Relaxed structures from a DFT study of a Si dangling bond (backed by three Si, a centre of the Pb family) near the interface of SiO2 on Si(111) (model 2)

They can include metastable forms and reference structures, such as a clean host or a free molecule. Learned potentials proposed many of the starting structures, and made any amorphous part.

A periodic cell (H7O168Si366, charge -1), relaxed in HSE06:
541
Lattice="11.5491 13.3358 0 -11.5491 13.3358 0 0.6041 -0.0856 30.1759" pbc="T T T"
Si 2.177 3.251 0.81
Si -7.441 13.33 0.757
Si 4.108 13.329 0.757
Si 2.177 16.586 0.809
Si -1.719 3.319 0.947
Si 4.006 6.66 0.854
Si 0.192 6.86 0.918
Si -5.576 9.89 0.858
Si 5.974 9.89 0.858
Si -11.504 13.348 0.873
Si 0.045 13.348 0.873
Si -1.719 16.655 0.947
Si 4.006 19.996 0.853
Si 0.191 20.195 0.92
Si -3.685 6.613 1.027
Si 2.006 9.965 0.997
Si -5.529 16.631 1.005
Si 6.021 16.63 1.004
Si -3.685 19.948 1.027
Si 2.006 23.301 0.997
Si -1.607 9.93 1.081
Si -1.607 23.265 1.083
Si -3.721 13.344 1.16
Si 7.828 13.344 1.159
Si 2.071 5.528 1.546
Si -9.462 12.262 1.492
Si 2.087 12.262 1.491
Si 2.071 18.863 1.546
Si -7.545 8.873 1.647
Si 4.005 8.873 1.648
Si 0.22 2.214 1.661
Si -1.688 5.574 1.653
Si -3.63 8.855 1.713
Si -5.637 12.127 1.705
Si 5.912 12.127 1.705
Si -7.473 15.51 1.684
Si 4.076 15.51 1.683
Si 0.22 15.55 1.66
Si -5.635 18.865 1.721
Si -1.689 18.909 1.654
Si 5.914 18.865 1.719
Si -3.63 22.19 1.713
Si -1.769 12.178 1.779
Si 9.78 12.178 1.779
Si -3.62 15.578 1.861
Si 7.929 15.577 1.86
Si 0.222 8.889 2.087
Si 0.222 22.224 2.088
Si -9.449 12.227 3.924
Si 2.1 12.227 3.924
Si 0.202 2.203 4.031
Si -1.716 5.547 4.03
Si 2.094 5.521 3.958
Si -7.523 8.874 4.023
Si 4.026 8.874 4.023
Si -7.508 15.516 4.043
Si 0.202 15.538 4.03
Si 4.041 15.516 4.042
Si -1.717 18.882 4.031
Si 2.094 18.857 3.958
Si -3.655 8.876 4.07
Si -5.628 12.167 4.059
Si -1.751 12.195 4.114
Si 5.921 12.166 4.059
Si 9.798 12.195 4.114
Si -5.618 18.876 4.067
Si 5.931 18.876 4.066
Si -3.655 22.211 4.071
Si -3.656 15.557 4.172
Si 7.893 15.556 4.172
Si 0.198 8.867 4.348
Si 0.198 22.202 4.349
Si 0.194 4.422 4.821
Si -5.598 7.769 4.83
Si 5.951 7.769 4.832
Si -7.564 11.095 4.816
Si 3.984 11.095 4.816
Si -9.436 14.411 4.82
Si -5.596 14.401 4.848
Si 2.113 14.411 4.819
Si 5.953 14.401 4.847
Si -7.541 17.75 4.815
Si 0.194 17.757 4.822
Si 4.008 17.75 4.814
Si -3.662 4.465 4.855
Si -1.768 7.736 4.912
Si 2.155 7.712 4.871
Si -3.686 11.089 4.86
Si 0.209 11.145 4.88
Si 7.863 11.088 4.859
Si -1.716 14.428 4.868
Si 9.833 14.428 4.867
Si -3.662 17.8 4.857
Si 2.155 21.047 4.87
Si -1.768 21.071 4.913
Si 0.209 24.48 4.88
Si -3.665 4.447 7.207
Si 0.195 4.415 7.184
Si -1.761 7.742 7.249
Si 2.138 7.73 7.215
Si -5.598 7.766 7.191
Si 5.95 7.765 7.193
Si -7.535 11.097 7.178
Si -3.674 11.091 7.203
Si 0.2 11.124 7.222
Si 4.014 11.095 7.178
Si 7.875 11.089 7.203
Si -9.435 14.408 7.188
Si -5.598 14.408 7.2
Si -1.728 14.422 7.218
Si 2.113 14.407 7.188
Si 5.951 14.407 7.199
Si 9.822 14.421 7.217
Si -7.527 17.753 7.182
Si -3.666 17.782 7.209
Si 0.193 17.75 7.184
Si 4.021 17.753 7.181
Si 2.136 21.067 7.214
Si 0.2 24.46 7.221
Si -1.762 21.076 7.251
Si -1.739 3.315 7.971
Si 2.112 3.292 7.976
Si 0.192 6.635 7.973
Si 4.047 6.633 8.001
Si -3.693 6.654 8.02
Si -5.605 9.99 7.968
Si -1.736 9.99 7.969
Si 2.111 9.973 7.969
Si 5.944 9.989 7.97
Si -11.356 13.326 8.023
Si -7.516 13.306 8.005
Si -3.667 13.311 7.987
Si 0.192 13.326 8.023
Si 4.033 13.305 8.003
Si 7.882 13.309 7.984
Si -5.593 16.641 7.959
Si 2.111 16.627 7.974
Si 5.957 16.641 7.955
Si -1.74 16.65 7.974
Si -3.693 19.989 8.024
Si 0.192 19.971 7.974
Si 4.048 19.97 7.997
Si -1.736 23.325 7.969
Si 2.111 23.309 7.968
Si -1.737 3.304 10.325
Si 2.121 3.283 10.336
Si 0.193 6.635 10.322
Si 4.033 6.646 10.349
Si -5.589 9.995 10.322
Si -1.734 9.99 10.324
Si 2.116 9.985 10.315
Si 5.96 9.99 10.325
Si -3.675 13.307 10.343
Si 7.876 13.302 10.34
Si -5.588 16.638 10.32
Si -1.742 16.639 10.327
Si 2.116 16.618 10.334
Si 5.961 16.638 10.317
Si 0.189 19.97 10.324
Si 4.031 19.986 10.344
Si -1.735 23.323 10.324
Si 2.115 23.323 10.314
Si -3.691 6.651 10.365
Si -7.504 13.308 10.371
Si 0.183 13.311 10.369
Si 4.043 13.304 10.368
Si 11.735 13.311 10.369
Si -3.694 19.983 10.368
Si 0.183 2.195 11.131
Si -1.746 5.533 11.078
Si 2.112 5.505 11.099
Si -7.51 8.895 11.102
Si -3.662 8.889 11.11
Si 0.195 8.87 11.082
Si 4.039 8.892 11.106
Si 7.888 8.885 11.112
Si -9.435 12.198 11.137
Si -1.754 12.205 11.138
Si 2.112 12.196 11.136
Si 9.798 12.203 11.136
Si -3.665 15.526 11.123
Si 0.179 15.53 11.132
Si 4.054 15.532 11.143
Si 7.887 15.523 11.111
Si -5.618 18.849 11.13
Si 2.113 18.842 11.093
Si -1.748 18.866 11.084
Si 5.932 18.853 11.117
Si 0.197 22.205 11.081
Si -5.583 12.192 11.175
Si 5.966 12.19 11.171
Si -7.494 15.533 11.154
Si -1.75 5.529 13.414
Si 2.12 5.482 13.444
Si 0.215 8.872 13.424
Si 2.104 18.826 13.438
Si -1.768 18.856 13.42
Si 0.211 22.207 13.423
Si 4.042 22.265 13.45
Si 0.183 2.183 13.484
Si -3.647 8.887 13.463
Si 4.044 8.919 13.454
Si 7.9 8.876 13.465
Si -9.441 12.208 13.492
Si -1.767 12.208 13.499
Si 2.105 12.203 13.492
Si 9.786 12.202 13.496
Si -7.463 15.54 13.523
Si -3.667 15.527 13.481
Si 0.173 15.518 13.484
Si 4.074 15.531 13.512
Si 7.896 15.517 13.469
Si -5.646 18.839 13.472
Si 5.905 18.855 13.459
Si -5.573 12.195 13.556
Si 5.976 12.176 13.553
Si 2.149 7.722 14.134
Si 2.151 21.065 14.133
Si 0.158 4.412 14.203
Si -5.598 7.767 14.154
Si -1.707 7.754 14.168
Si 5.951 7.753 14.16
Si 0.161 11.092 14.234
Si -9.41 14.439 14.241
Si 2.129 14.435 14.238
Si 0.15 17.748 14.198
Si -3.699 17.762 14.21
Si 7.857 17.764 14.159
Si -1.705 21.082 14.168
Si 0.167 24.427 14.233
Si -1.751 14.425 14.322
Si 6.002 14.401 14.322
Si 9.811 14.419 14.316
Si 4.001 17.745 14.335
Si 4.004 4.405 14.38
Si -7.531 11.139 14.356
Si -3.644 11.07 14.369
Si 4.012 11.132 14.357
Si 7.91 11.061 14.367
Si -5.549 14.409 14.36
Si 2.219 7.681 16.448
Si 2.202 21.035 16.448
Si 0.132 4.396 16.538
Si -1.633 7.726 16.497
Si -5.584 7.79 16.473
Si 5.967 7.768 16.479
Si -3.857 17.728 16.532
Si 0.093 17.732 16.531
Si 7.812 17.792 16.477
Si -1.649 21.041 16.494
Si 0.157 11.081 16.581
Si 2.143 14.446 16.585
Si -9.395 14.456 16.587
Si 0.153 24.417 16.581
Si -1.758 14.426 16.711
Si 6.071 14.394 16.698
Si 9.807 14.416 16.704
Si -5.477 14.528 16.733
Si 3.969 17.722 16.733
Si 4.084 4.323 16.781
Si -3.601 11.019 16.766
Si 7.952 10.994 16.764
Si -7.551 11.203 16.756
Si 3.994 11.179 16.76
Si 0.304 6.606 17.248
Si -3.63 6.698 17.16
Si 2.046 9.875 17.238
Si 0.297 19.938 17.248
Si -3.636 19.983 17.158
Si 2.052 23.23 17.239
Si -1.865 3.378 17.343
Si -5.631 9.977 17.34
Si 5.919 9.958 17.338
Si -1.914 16.73 17.337
Si 2.001 3.314 17.421
Si 4.128 6.614 17.381
Si 0.236 13.327 17.352
Si 11.804 13.326 17.352
Si 1.943 16.632 17.419
Si 5.97 16.649 17.38
Si 4.119 19.993 17.38
Si -1.642 9.843 17.499
Si -7.436 13.526 17.527
Si 4.083 13.497 17.538
Si -1.636 23.16 17.496
Si -3.626 13.232 17.579
Si 7.961 13.202 17.587
Si -5.554 16.659 17.786
O -3.655 6.777 18.793
O 1.699 9.525 18.824
O -3.634 20.129 18.789
O 1.702 22.865 18.821
H 6.086 16.71 18.866
O 0.36 0.05 18.999
O 1.633 3.23 19.039
O -2.155 3.613 18.96
O 4.248 6.837 19.024
O 0.357 13.392 18.997
O 1.625 16.564 19.043
O -2.11 16.967 18.966
O 4.257 20.157 19.024
O -7.392 13.967 19.133
O 4.176 13.993 19.13
Si 0.553 6.665 19.575
Si -5.97 9.771 19.627
Si 5.581 9.767 19.625
Si 0.552 19.997 19.576
Si -1.376 9.118 19.791
Si -1.373 22.452 19.793
O -0.56 7.739 20.047
O -7.547 9.817 19.976
O 4.004 9.822 19.973
O -9.412 11.72 20.003
O 2.146 11.728 19.981
Si -3.295 13.289 19.965
Si 8.257 13.278 19.979
Si -3.944 7.605 20.125
Si 2.43 10.144 20.131
O -2.466 14.642 20.134
O 9.08 14.634 20.141
Si -3.936 20.942 20.123
O -0.552 21.076 20.054
Si 2.428 23.474 20.135
O 0.306 5.192 20.232
O 1.975 7.165 20.187
O -5.358 8.371 20.162
O 6.198 8.373 20.166
O 0.312 18.528 20.242
O 1.982 20.495 20.176
O -2.861 8.783 20.35
Si -10.365 12.978 20.318
Si 1.185 12.977 20.311
Si -2.031 2.814 20.356
Si 0.827 3.654 20.374
Si 3.499 6.7 20.442
O -5.265 10.972 20.447
O 6.283 10.976 20.439
Si -2.03 16.157 20.355
Si 0.82 16.987 20.384
Si 3.501 20.033 20.445
O -2.856 22.123 20.359
O -0.467 2.765 20.73
O -2.415 12.128 20.709
O 9.124 12.118 20.728
Si -7.735 14.019 20.718
Si 3.814 14.023 20.716
O -0.684 23.569 20.748
O -0.691 10.229 20.755
O -0.467 16.098 20.752
O 3.549 5.148 20.875
O -4.653 13.417 20.863
O 6.889 13.42 20.857
O -9.346 14.1 20.864
O 2.205 14.102 20.853
O 3.56 18.48 20.875
O -3.954 6.462 21.247
O -3.947 19.8 21.246
O -7.14 12.648 21.344
O 4.406 12.65 21.337
H 1.939 9.63 21.403
Si -5.59 12.221 21.409
Si 5.954 12.219 21.406
H 1.936 22.944 21.401
Si -1.116 11.595 21.504
Si 10.436 11.591 21.51
O 0.111 12.64 21.453
O -2.971 16.777 21.508
O 8.573 16.771 21.506
O 0.099 25.987 21.455
O 1.799 3.42 21.645
O -7.094 15.195 21.63
O 4.46 15.201 21.624
O 1.809 16.753 21.643
O 4.083 7.484 21.734
O 4.084 20.816 21.736
Si 2.833 4.525 22.18
Si 2.836 17.86 22.181
O 1.869 5.669 22.848
Si -3.966 6.461 22.846
O 1.874 19.005 22.846
Si -3.963 19.798 22.843
O -5.296 11.865 22.949
O 6.248 11.869 22.946
O -6.479 9.489 23.025
O 5.071 9.493 23.023
Si -6.675 15.872 23.047
Si 4.874 15.87 23.049
O 6.489 16.044 23.049
Si -3.624 16.793 22.985
Si 7.925 16.79 22.988
Si 4.823 7.896 23.098
O -1.318 11.31 23.077
O 10.238 11.299 23.081
O -5.061 16.047 23.051
O -7.558 17.251 23.132
O 3.995 17.25 23.133
Si 4.82 21.231 23.103
O -2.632 7.229 23.301
O 6.235 7.168 23.347
O -2.628 20.567 23.301
O -5.318 7.162 23.351
O -3.927 18.31 23.423
O 7.621 18.306 23.421
O -0.518 4.556 23.663
O -0.511 17.894 23.664
Si 0.671 5.639 23.927
Si -5.648 10.593 23.864
Si 5.9 10.595 23.864
Si 0.675 18.978 23.927
O -2.514 16.207 24.033
O 9.035 16.202 24.033
O -0.107 7.068 24.138
O -0.103 20.408 24.137
O -4.231 9.953 24.285
O 7.32 9.963 24.283
O 3.934 7.537 24.411
O -7.05 15.046 24.391
O 4.497 15.04 24.388
O 3.93 20.871 24.414
Si -1.101 3.392 24.648
Si -1.657 7.403 24.559
Si -0.863 11.579 24.603
Si -1.101 16.73 24.646
Si -1.654 20.741 24.558
Si -0.859 24.911 24.607
O 0.022 2.245 24.716
O 0.024 15.584 24.717
O -0.192 13.034 24.782
O 11.36 13.031 24.78
O -1.953 8.873 25.138
O -6.567 11.053 25.107
O 4.983 11.056 25.106
O -1.952 22.211 25.136
O 0.243 10.518 25.15
O 0.247 23.851 25.154
O 1.444 5.122 25.253
O -9.308 14.145 25.286
O 2.24 14.144 25.286
O 1.452 18.465 25.251
Si 0.625 0.937 25.432
Si -3.096 9.98 25.416
Si 8.455 9.983 25.415
O -2.252 11.371 25.448
O 9.301 11.372 25.45
Si 0.623 14.275 25.433
O -2.112 6.398 25.736
O -2.107 19.737 25.737
Si -7.854 14.721 25.757
Si 3.693 14.719 25.757
Si 3.912 7.536 26.028
Si 3.913 20.872 26.031
O -1.322 3.981 26.16
O 2.579 10.79 26.235
O -1.319 17.32 26.159
O 2.581 24.122 26.241
Si -7.388 10.539 26.403
Si 4.158 10.54 26.4
O 2.415 7.185 26.526
O 2.417 20.523 26.533
O -7.16 8.96 26.601
O 4.384 8.962 26.6
Si 1.021 10.549 26.57
Si 1.023 23.883 26.574
Si 1.585 5.813 26.699
O 4.909 6.452 26.681
O -6.94 13.722 26.654
O 4.61 13.722 26.653
O -8.11 16.009 26.705
O 3.442 16.01 26.702
Si 1.588 19.15 26.701
O 4.909 19.784 26.68
Si -1.377 5.462 26.815
O -3.945 9.738 26.775
O 7.604 9.739 26.773
Si -1.375 18.799 26.815
O 0.33 1.015 27.02
O 0.33 14.352 27.021
O 0.074 6.055 27.188
O 0.078 19.39 27.189
O 0.758 9.204 27.446
O 0.466 11.774 27.45
O 0.756 22.537 27.448
O 0.466 25.109 27.451
O -4.586 12.792 27.599
O 6.962 12.791 27.598
O 2.348 4.838 27.712
O -6.805 11.339 27.673
O 4.741 11.34 27.671
O -1.817 13.09 27.687
O 9.732 13.091 27.687
O 2.351 18.173 27.711
Si -6.214 12.841 27.807
Si 5.335 12.841 27.806
Si -0.217 13.148 27.942
Si 11.332 13.147 27.942
Si 3.411 3.655 27.976
Si 3.413 16.99 27.975
Si 5.317 5.888 28.137
Si 5.318 19.222 28.137
O -2.198 5.526 28.205
O -6.665 17.658 28.175
O 4.886 17.656 28.174
O -2.197 18.864 28.204
O -4.653 6.101 28.308
O -4.654 19.436 28.308
Si -3.672 9.597 28.358
Si 7.876 9.597 28.357
Si -3.171 12.563 28.383
Si 8.378 12.562 28.383
O -2.907 8.162 28.494
O -2.908 21.498 28.493
O -2.915 10.986 28.746
O 8.634 10.986 28.745
Si -3.231 6.6 28.895
Si -3.232 19.936 28.894
H -1.694 3.779 29.024
Si 0.796 8.955 29.045
H -1.694 17.115 29.024
Si 0.795 22.289 29.047
O 2.943 2.942 29.348
O -6.603 13.364 29.293
O 4.946 13.363 29.292
O 2.945 16.276 29.347
O 4.589 6.646 29.371
O -4.944 9.573 29.374
O 6.604 9.575 29.373
O 4.588 19.98 29.37
O -1.154 3.123 29.479
O 0.79 7.386 29.529
O 0.256 13.373 29.456
O 11.805 13.373 29.456
O -1.155 16.46 29.479
O 0.789 20.72 29.53
O 2.177 9.644 29.583
O 2.176 22.979 29.584
O -0.517 9.688 29.676
O -3.285 13.438 29.718
O 8.262 13.437 29.718
H -4.815 16.51 29.698
H 6.735 16.508 29.696
O -0.518 23.023 29.677
